Relaxed surfaces of NaLi3Mg6W10N20 (Pmm2)

Miller indices refer to the conventional cell with roughly a = 2.9 Å, b = 26.7 Å, c = 5.0 Å. A slab's termination, or an adsorbate's site, needn't be the most stable one. Unless it was free, the lattice is the bulk crystal's, which may come from another functional.

A (010) slab with H added as an adsorbate (1 H, 6 Li, 12 Mg, 40 N, 2 Na and 20 W atoms), relaxed in r2SCAN with the first 70 atoms held:
81
Lattice="5.0429 0 0 0 5.8309 0 0 0 41.5152" pbc="T T F"
Na 5.027 0.161 6.233
Li 2.533 4.291 6.801
N 0.864 4.393 7.729
N 0.833 1.467 7.793
N 3.373 2.932 7.804
N 3.358 5.789 7.759
W 1.663 2.883 8.937
W 1.683 0.028 8.951
W 4.201 1.47 8.968
W 4.25 4.361 8.984
N 0.851 1.459 10.239
N 0.878 4.377 10.202
N 3.356 5.818 10.234
N 3.354 2.918 10.255
Li 0.007 0.004 11.572
Mg 2.522 1.456 11.592
Li 0.004 2.906 11.579
Mg 2.525 4.369 11.586
N 4.184 1.454 13.012
N 1.692 2.913 12.981
N 4.184 4.37 13.012
N 1.692 5.827 12.979
W 0.829 1.455 14.216
W 3.365 2.913 14.241
W 0.83 4.37 14.216
W 3.365 5.828 14.241
N 4.204 1.455 15.539
N 1.672 2.912 15.523
N 4.204 4.37 15.539
N 1.672 5.828 15.523
Mg 2.516 1.455 16.85
Mg 5.041 2.912 16.855
Mg 2.516 4.37 16.85
Mg 5.041 5.828 16.855
N 0.838 1.454 18.22
N 3.358 2.912 18.22
N 0.838 4.37 18.22
N 3.358 5.828 18.22
W 4.198 1.455 19.508
W 1.678 2.912 19.508
W 4.198 4.37 19.508
W 1.678 5.828 19.508
N 0.838 1.455 20.795
N 3.358 2.912 20.795
N 0.838 4.37 20.795
N 3.358 5.828 20.795
Mg 2.516 1.455 22.165
Mg 5.041 2.912 22.161
Mg 2.516 4.37 22.165
Mg 5.041 5.828 22.161
N 4.204 1.455 23.476
N 1.672 2.912 23.492
N 4.204 4.37 23.476
N 1.672 5.828 23.492
W 0.83 1.455 24.799
W 3.365 2.912 24.774
W 0.829 4.37 24.799
W 3.365 5.828 24.774
N 4.184 1.455 26.004
N 1.692 2.912 26.036
N 4.184 4.37 26.003
N 1.692 5.829 26.034
Mg 2.525 1.454 27.429
Li 0.007 2.919 27.443
Mg 2.522 4.372 27.424
Li 0.004 5.822 27.436
N 3.354 0.003 28.76
N 0.878 1.462 28.813
N 3.356 2.902 28.781
N 0.851 4.374 28.776
W 4.22 1.455 29.99
W 4.21 4.373 30.02
W 1.684 2.968 30.064
W 1.684 5.778 30.058
N 3.395 0.014 31.244
N 0.841 1.456 31.28
N 3.398 2.898 31.251
N 0.837 4.375 31.251
Li 2.656 1.456 32.196
H 0.538 1.453 32.25
Na 4.215 4.373 32.869

A (010) slab (6 Li, 12 Mg, 40 N, 2 Na and 20 W atoms), relaxed in r2SCAN with the first 70 atoms held:
80
Lattice="5.0429 0 0 0 5.8309 0 0 0 41.5152" pbc="T T F"
Na 5.027 0.161 6.233
Li 2.533 4.291 6.801
N 0.864 4.393 7.729
N 0.833 1.467 7.793
N 3.373 2.932 7.804
N 3.358 5.789 7.759
W 1.663 2.883 8.937
W 1.683 0.028 8.951
W 4.201 1.47 8.968
W 4.25 4.361 8.984
N 0.851 1.459 10.239
N 0.878 4.377 10.202
N 3.356 5.818 10.234
N 3.354 2.918 10.255
Li 0.007 0.004 11.572
Mg 2.522 1.456 11.592
Li 0.004 2.906 11.579
Mg 2.525 4.369 11.586
N 4.184 1.454 13.012
N 1.692 2.913 12.981
N 4.184 4.37 13.012
N 1.692 5.827 12.979
W 0.829 1.455 14.216
W 3.365 2.913 14.241
W 0.83 4.37 14.216
W 3.365 5.828 14.241
N 4.204 1.455 15.539
N 1.672 2.912 15.523
N 4.204 4.37 15.539
N 1.672 5.828 15.523
Mg 2.516 1.455 16.85
Mg 5.041 2.912 16.855
Mg 2.516 4.37 16.85
Mg 5.041 5.828 16.855
N 0.838 1.454 18.22
N 3.358 2.912 18.22
N 0.838 4.37 18.22
N 3.358 5.828 18.22
W 4.198 1.455 19.508
W 1.678 2.912 19.508
W 4.198 4.37 19.508
W 1.678 5.828 19.508
N 0.838 1.455 20.795
N 3.358 2.912 20.795
N 0.838 4.37 20.795
N 3.358 5.828 20.795
Mg 2.516 1.455 22.165
Mg 5.041 2.912 22.161
Mg 2.516 4.37 22.165
Mg 5.041 5.828 22.161
N 4.204 1.455 23.476
N 1.672 2.912 23.492
N 4.204 4.37 23.476
N 1.672 5.828 23.492
W 0.83 1.455 24.799
W 3.365 2.912 24.774
W 0.829 4.37 24.799
W 3.365 5.828 24.774
N 4.184 1.455 26.004
N 1.692 2.912 26.036
N 4.184 4.37 26.003
N 1.692 5.829 26.034
Mg 2.525 1.454 27.429
Li 0.007 2.919 27.443
Mg 2.522 4.372 27.424
Li 0.004 5.822 27.436
N 3.354 0.003 28.76
N 0.878 1.462 28.813
N 3.356 2.902 28.781
N 0.851 4.374 28.776
W 4.256 1.455 30.043
W 4.216 4.374 30.003
W 1.673 2.941 30.091
W 1.671 5.804 30.082
N 3.381 0.013 31.246
N 0.822 4.375 31.23
N 0.878 1.458 31.262
N 3.384 2.898 31.253
Li 2.535 1.454 32.232
Na 4.266 4.372 32.849

A (010) slab with Cl added as an adsorbate (1 Cl, 6 Li, 12 Mg, 40 N, 2 Na and 20 W atoms), relaxed in r2SCAN with the first 70 atoms held:
81
Lattice="5.0429 0 0 0 5.8309 0 0 0 41.5152" pbc="T T F"
Na 5.027 0.161 6.233
Li 2.533 4.291 6.801
N 0.864 4.393 7.729
N 0.833 1.467 7.793
N 3.373 2.932 7.804
N 3.358 5.789 7.759
W 1.663 2.883 8.937
W 1.683 0.028 8.951
W 4.201 1.47 8.968
W 4.25 4.361 8.984
N 0.851 1.459 10.239
N 0.878 4.377 10.202
N 3.356 5.818 10.234
N 3.354 2.918 10.255
Li 0.007 0.004 11.572
Mg 2.522 1.456 11.592
Li 0.004 2.906 11.579
Mg 2.525 4.369 11.586
N 4.184 1.454 13.012
N 1.692 2.913 12.981
N 4.184 4.37 13.012
N 1.692 5.827 12.979
W 0.829 1.455 14.216
W 3.365 2.913 14.241
W 0.83 4.37 14.216
W 3.365 5.828 14.241
N 4.204 1.455 15.539
N 1.672 2.912 15.523
N 4.204 4.37 15.539
N 1.672 5.828 15.523
Mg 2.516 1.455 16.85
Mg 5.041 2.912 16.855
Mg 2.516 4.37 16.85
Mg 5.041 5.828 16.855
N 0.838 1.454 18.22
N 3.358 2.912 18.22
N 0.838 4.37 18.22
N 3.358 5.828 18.22
W 4.198 1.455 19.508
W 1.678 2.912 19.508
W 4.198 4.37 19.508
W 1.678 5.828 19.508
N 0.838 1.455 20.795
N 3.358 2.912 20.795
N 0.838 4.37 20.795
N 3.358 5.828 20.795
Mg 2.516 1.455 22.165
Mg 5.041 2.912 22.161
Mg 2.516 4.37 22.165
Mg 5.041 5.828 22.161
N 4.204 1.455 23.476
N 1.672 2.912 23.492
N 4.204 4.37 23.476
N 1.672 5.828 23.492
W 0.83 1.455 24.799
W 3.365 2.912 24.774
W 0.829 4.37 24.799
W 3.365 5.828 24.774
N 4.184 1.455 26.004
N 1.692 2.912 26.036
N 4.184 4.37 26.003
N 1.692 5.829 26.034
Mg 2.525 1.454 27.429
Li 0.007 2.919 27.443
Mg 2.522 4.372 27.424
Li 0.004 5.822 27.436
N 3.354 0.003 28.76
N 0.878 1.462 28.813
N 3.356 2.902 28.781
N 0.851 4.374 28.776
W 4.255 1.471 30.069
W 1.669 2.943 30.098
W 4.217 4.393 30.068
W 1.653 5.823 30.111
N 3.296 0.113 31.189
N 3.318 2.961 31.192
N 0.774 4.428 31.227
N 0.817 1.532 31.264
Li 2.431 1.475 32.554
Na 4.969 3.38 33.379
Cl 2.448 2.802 34.339

A (010) slab with Cl added as an adsorbate (1 Cl, 6 Li, 12 Mg, 40 N, 2 Na and 20 W atoms), relaxed in r2SCAN with the first 70 atoms held:
81
Lattice="5.0429 0 0 0 5.8309 0 0 0 41.5152" pbc="T T F"
Na 5.027 0.161 6.233
Li 2.533 4.291 6.801
N 0.864 4.393 7.729
N 0.833 1.467 7.793
N 3.373 2.932 7.804
N 3.358 5.789 7.759
W 1.663 2.883 8.937
W 1.683 0.028 8.951
W 4.201 1.47 8.968
W 4.25 4.361 8.984
N 0.851 1.459 10.239
N 0.878 4.377 10.202
N 3.356 5.818 10.234
N 3.354 2.918 10.255
Li 0.007 0.004 11.572
Mg 2.522 1.456 11.592
Li 0.004 2.906 11.579
Mg 2.525 4.369 11.586
N 4.184 1.454 13.012
N 1.692 2.913 12.981
N 4.184 4.37 13.012
N 1.692 5.827 12.979
W 0.829 1.455 14.216
W 3.365 2.913 14.241
W 0.83 4.37 14.216
W 3.365 5.828 14.241
N 4.204 1.455 15.539
N 1.672 2.912 15.523
N 4.204 4.37 15.539
N 1.672 5.828 15.523
Mg 2.516 1.455 16.85
Mg 5.041 2.912 16.855
Mg 2.516 4.37 16.85
Mg 5.041 5.828 16.855
N 0.838 1.454 18.22
N 3.358 2.912 18.22
N 0.838 4.37 18.22
N 3.358 5.828 18.22
W 4.198 1.455 19.508
W 1.678 2.912 19.508
W 4.198 4.37 19.508
W 1.678 5.828 19.508
N 0.838 1.455 20.795
N 3.358 2.912 20.795
N 0.838 4.37 20.795
N 3.358 5.828 20.795
Mg 2.516 1.455 22.165
Mg 5.041 2.912 22.161
Mg 2.516 4.37 22.165
Mg 5.041 5.828 22.161
N 4.204 1.455 23.476
N 1.672 2.912 23.492
N 4.204 4.37 23.476
N 1.672 5.828 23.492
W 0.83 1.455 24.799
W 3.365 2.912 24.774
W 0.829 4.37 24.799
W 3.365 5.828 24.774
N 4.184 1.455 26.004
N 1.692 2.912 26.036
N 4.184 4.37 26.003
N 1.692 5.829 26.034
Mg 2.525 1.454 27.429
Li 0.007 2.919 27.443
Mg 2.522 4.372 27.424
Li 0.004 5.822 27.436
N 3.354 0.003 28.76
N 0.878 1.462 28.813
N 3.356 2.902 28.781
N 0.851 4.374 28.776
W 4.208 4.378 30.043
W 4.245 1.453 30.064
W 1.686 2.937 30.123
W 1.679 5.808 30.107
N 3.369 0.031 31.201
N 0.883 1.472 31.23
N 3.38 2.903 31.215
N 0.801 4.382 31.222
Li 2.593 1.467 32.599
Na 4.417 4.534 33.303
Cl 4.094 1.276 34.247

A (010) slab (6 Li, 12 Mg, 40 N, 2 Na and 20 W atoms), relaxed in r2SCAN with the first 70 atoms held:
80
Lattice="5.0429 0 0 0 5.8309 0 0 0 41.5152" pbc="T T F"
Na 5.027 0.161 6.233
Li 2.533 4.291 6.801
N 0.864 4.393 7.729
N 0.833 1.467 7.793
N 3.373 2.932 7.804
N 3.358 5.789 7.759
W 1.663 2.883 8.937
W 1.683 0.028 8.951
W 4.201 1.47 8.968
W 4.25 4.361 8.984
N 0.851 1.459 10.239
N 0.878 4.377 10.202
N 3.356 5.818 10.234
N 3.354 2.918 10.255
Li 0.007 0.004 11.572
Mg 2.522 1.456 11.592
Li 0.004 2.906 11.579
Mg 2.525 4.369 11.586
N 4.184 1.454 13.012
N 1.692 2.913 12.981
N 4.184 4.37 13.012
N 1.692 5.827 12.979
W 0.829 1.455 14.216
W 3.365 2.913 14.241
W 0.83 4.37 14.216
W 3.365 5.828 14.241
N 4.204 1.455 15.539
N 1.672 2.912 15.523
N 4.204 4.37 15.539
N 1.672 5.828 15.523
Mg 2.516 1.455 16.85
Mg 5.041 2.912 16.855
Mg 2.516 4.37 16.85
Mg 5.041 5.828 16.855
N 0.838 1.454 18.22
N 3.358 2.912 18.22
N 0.838 4.37 18.22
N 3.358 5.828 18.22
W 4.198 1.455 19.508
W 1.678 2.912 19.508
W 4.198 4.37 19.508
W 1.678 5.828 19.508
N 0.838 1.455 20.795
N 3.358 2.912 20.795
N 0.838 4.37 20.795
N 3.358 5.828 20.795
Mg 2.516 1.455 22.165
Mg 5.041 2.912 22.161
Mg 2.516 4.37 22.165
Mg 5.041 5.828 22.161
N 4.204 1.455 23.476
N 1.672 2.912 23.492
N 4.204 4.37 23.476
N 1.672 5.828 23.492
W 0.83 1.455 24.799
W 3.365 2.912 24.774
W 0.829 4.37 24.799
W 3.365 5.828 24.774
N 4.184 1.455 26.004
N 1.692 2.912 26.036
N 4.184 4.37 26.003
N 1.692 5.829 26.034
Mg 2.525 1.454 27.429
Li 0.007 2.919 27.443
Mg 2.522 4.372 27.424
Li 0.004 5.822 27.436
N 3.354 0.003 28.76
N 0.878 1.462 28.813
N 3.356 2.902 28.781
N 0.851 4.374 28.776
W 4.25 1.446 30.032
W 4.203 4.383 30.046
W 1.682 2.943 30.063
W 1.664 5.798 30.08
N 3.37 0.018 31.211
N 0.829 4.386 31.224
N 0.861 1.481 31.285
N 3.355 2.878 31.256
Li 2.531 1.38 32.214
Na 5.022 3.083 32.783

A (010) slab (6 Li, 12 Mg, 40 N, 2 Na and 20 W atoms), relaxed in HSE06+D4 with the first 70 atoms held:
80
Lattice="5.0429 0 0 0 5.8309 0 0 0 41.5152" pbc="T T F"
Na 5.027 0.161 6.233
Li 2.533 4.291 6.801
N 0.864 4.393 7.729
N 0.833 1.467 7.793
N 3.373 2.932 7.804
N 3.358 5.789 7.759
W 1.663 2.883 8.937
W 1.683 0.028 8.951
W 4.201 1.47 8.968
W 4.25 4.361 8.984
N 0.851 1.459 10.239
N 0.878 4.377 10.202
N 3.356 5.818 10.234
N 3.354 2.918 10.255
Li 0.007 0.004 11.572
Mg 2.522 1.456 11.592
Li 0.004 2.906 11.579
Mg 2.525 4.369 11.586
N 4.184 1.454 13.012
N 1.692 2.913 12.981
N 4.184 4.37 13.012
N 1.692 5.827 12.979
W 0.829 1.455 14.216
W 3.365 2.913 14.241
W 0.83 4.37 14.216
W 3.365 5.828 14.241
N 4.204 1.455 15.539
N 1.672 2.912 15.523
N 4.204 4.37 15.539
N 1.672 5.828 15.523
Mg 2.516 1.455 16.85
Mg 5.041 2.912 16.855
Mg 2.516 4.37 16.85
Mg 5.041 5.828 16.855
N 0.838 1.454 18.22
N 3.358 2.912 18.22
N 0.838 4.37 18.22
N 3.358 5.828 18.22
W 4.198 1.455 19.508
W 1.678 2.912 19.508
W 4.198 4.37 19.508
W 1.678 5.828 19.508
N 0.838 1.455 20.795
N 3.358 2.912 20.795
N 0.838 4.37 20.795
N 3.358 5.828 20.795
Mg 2.516 1.455 22.165
Mg 5.041 2.912 22.161
Mg 2.516 4.37 22.165
Mg 5.041 5.828 22.161
N 4.204 1.455 23.476
N 1.672 2.912 23.492
N 4.204 4.37 23.476
N 1.672 5.828 23.492
W 0.83 1.455 24.799
W 3.365 2.912 24.774
W 0.829 4.37 24.799
W 3.365 5.828 24.774
N 4.184 1.455 26.004
N 1.692 2.912 26.036
N 4.184 4.37 26.003
N 1.692 5.829 26.034
Mg 2.525 1.454 27.429
Li 0.007 2.919 27.443
Mg 2.522 4.372 27.424
Li 0.004 5.822 27.436
N 3.354 0.003 28.76
N 0.878 1.462 28.813
N 3.356 2.902 28.781
N 0.851 4.374 28.776
W 4.259 1.433 30.013
W 1.693 2.96 30.048
W 4.181 4.397 30.035
W 1.651 5.784 30.062
N 3.37 0.031 31.183
N 3.364 2.864 31.226
N 0.83 4.37 31.193
N 0.87 1.485 31.253
Li 2.531 1.386 32.168
Na 5.025 3.06 32.744

A (010) slab with H added as an adsorbate (1 H, 6 Li, 12 Mg, 40 N, 2 Na and 20 W atoms), relaxed in HSE06+D4 with the first 70 atoms held:
81
Lattice="5.0429 0 0 0 5.8309 0 0 0 41.5152" pbc="T T F"
Na 5.027 0.161 6.233
Li 2.533 4.291 6.801
N 0.864 4.393 7.729
N 0.833 1.467 7.793
N 3.373 2.932 7.804
N 3.358 5.789 7.759
W 1.663 2.883 8.937
W 1.683 0.028 8.951
W 4.201 1.47 8.968
W 4.25 4.361 8.984
N 0.851 1.459 10.239
N 0.878 4.377 10.202
N 3.356 5.818 10.234
N 3.354 2.918 10.255
Li 0.007 0.004 11.572
Mg 2.522 1.456 11.592
Li 0.004 2.906 11.579
Mg 2.525 4.369 11.586
N 4.184 1.454 13.012
N 1.692 2.913 12.981
N 4.184 4.37 13.012
N 1.692 5.827 12.979
W 0.829 1.455 14.216
W 3.365 2.913 14.241
W 0.83 4.37 14.216
W 3.365 5.828 14.241
N 4.204 1.455 15.539
N 1.672 2.912 15.523
N 4.204 4.37 15.539
N 1.672 5.828 15.523
Mg 2.516 1.455 16.85
Mg 5.041 2.912 16.855
Mg 2.516 4.37 16.85
Mg 5.041 5.828 16.855
N 0.838 1.454 18.22
N 3.358 2.912 18.22
N 0.838 4.37 18.22
N 3.358 5.828 18.22
W 4.198 1.455 19.508
W 1.678 2.912 19.508
W 4.198 4.37 19.508
W 1.678 5.828 19.508
N 0.838 1.455 20.795
N 3.358 2.912 20.795
N 0.838 4.37 20.795
N 3.358 5.828 20.795
Mg 2.516 1.455 22.165
Mg 5.041 2.912 22.161
Mg 2.516 4.37 22.165
Mg 5.041 5.828 22.161
N 4.204 1.455 23.476
N 1.672 2.912 23.492
N 4.204 4.37 23.476
N 1.672 5.828 23.492
W 0.83 1.455 24.799
W 3.365 2.912 24.774
W 0.829 4.37 24.799
W 3.365 5.828 24.774
N 4.184 1.455 26.004
N 1.692 2.912 26.036
N 4.184 4.37 26.003
N 1.692 5.829 26.034
Mg 2.525 1.454 27.429
Li 0.007 2.919 27.443
Mg 2.522 4.372 27.424
Li 0.004 5.822 27.436
N 3.354 0.003 28.76
N 0.878 1.462 28.813
N 3.356 2.902 28.781
N 0.851 4.374 28.776
W 4.238 1.455 29.967
W 1.683 2.977 30.048
W 4.215 4.374 29.999
W 1.682 5.768 30.041
N 3.392 0.017 31.213
N 0.843 1.456 31.25
N 3.394 2.893 31.22
N 0.832 4.375 31.228
Li 2.652 1.454 32.139
H 0.54 1.454 32.217
Na 4.205 4.372 32.818

A (010) slab with Cl added as an adsorbate (1 Cl, 6 Li, 12 Mg, 40 N, 2 Na and 20 W atoms), relaxed in HSE06+D4 with the first 70 atoms held:
81
Lattice="5.0429 0 0 0 5.8309 0 0 0 41.5152" pbc="T T F"
Na 5.027 0.161 6.233
Li 2.533 4.291 6.801
N 0.864 4.393 7.729
N 0.833 1.467 7.793
N 3.373 2.932 7.804
N 3.358 5.789 7.759
W 1.663 2.883 8.937
W 1.683 0.028 8.951
W 4.201 1.47 8.968
W 4.25 4.361 8.984
N 0.851 1.459 10.239
N 0.878 4.377 10.202
N 3.356 5.818 10.234
N 3.354 2.918 10.255
Li 0.007 0.004 11.572
Mg 2.522 1.456 11.592
Li 0.004 2.906 11.579
Mg 2.525 4.369 11.586
N 4.184 1.454 13.012
N 1.692 2.913 12.981
N 4.184 4.37 13.012
N 1.692 5.827 12.979
W 0.829 1.455 14.216
W 3.365 2.913 14.241
W 0.83 4.37 14.216
W 3.365 5.828 14.241
N 4.204 1.455 15.539
N 1.672 2.912 15.523
N 4.204 4.37 15.539
N 1.672 5.828 15.523
Mg 2.516 1.455 16.85
Mg 5.041 2.912 16.855
Mg 2.516 4.37 16.85
Mg 5.041 5.828 16.855
N 0.838 1.454 18.22
N 3.358 2.912 18.22
N 0.838 4.37 18.22
N 3.358 5.828 18.22
W 4.198 1.455 19.508
W 1.678 2.912 19.508
W 4.198 4.37 19.508
W 1.678 5.828 19.508
N 0.838 1.455 20.795
N 3.358 2.912 20.795
N 0.838 4.37 20.795
N 3.358 5.828 20.795
Mg 2.516 1.455 22.165
Mg 5.041 2.912 22.161
Mg 2.516 4.37 22.165
Mg 5.041 5.828 22.161
N 4.204 1.455 23.476
N 1.672 2.912 23.492
N 4.204 4.37 23.476
N 1.672 5.828 23.492
W 0.83 1.455 24.799
W 3.365 2.912 24.774
W 0.829 4.37 24.799
W 3.365 5.828 24.774
N 4.184 1.455 26.004
N 1.692 2.912 26.036
N 4.184 4.37 26.003
N 1.692 5.829 26.034
Mg 2.525 1.454 27.429
Li 0.007 2.919 27.443
Mg 2.522 4.372 27.424
Li 0.004 5.822 27.436
N 3.354 0.003 28.76
N 0.878 1.462 28.813
N 3.356 2.902 28.781
N 0.851 4.374 28.776
W 4.258 1.485 30.043
W 4.232 4.4 30.049
W 1.638 0.007 30.102
W 1.65 2.949 30.085
N 3.273 0.179 31.159
N 0.82 1.559 31.237
N 3.291 3.032 31.155
N 0.786 4.464 31.208
Li 2.414 1.509 32.523
Na 4.994 3.464 33.376
Cl 2.475 2.845 34.285
